Relaxed crystal structures

SnSiN2 (Ima2), relaxed in r2SCAN:
{"group": "Ima2", "cell": {"a": 5.493, "b": 7.488, "c": 4.915}, "sites": [["Sn", "4b", 0.25, 0.1191, 0], ["Si", "4b", 0.25, 0.63, 0.0534], ["N", "4a", 0, 0, 0.6787], ["N", "4b", 0.25, 0.6585, 0.7066]]}

PbSiN2 (Pna21), relaxed in r2SCAN:
{"group": "Pna2_1", "cell": {"a": 5.63, "b": 7.52, "c": 5.105}, "sites": [["Pb", "4a", 0.0771, 0.6271, -0.045], ["Si", "4a", 0.0145, 0.1268, -0.0608], ["N", "4a", 0.0062, 0.0788, 0.2738], ["N", "4a", 0.2309, 0.7427, 0.3487]]}
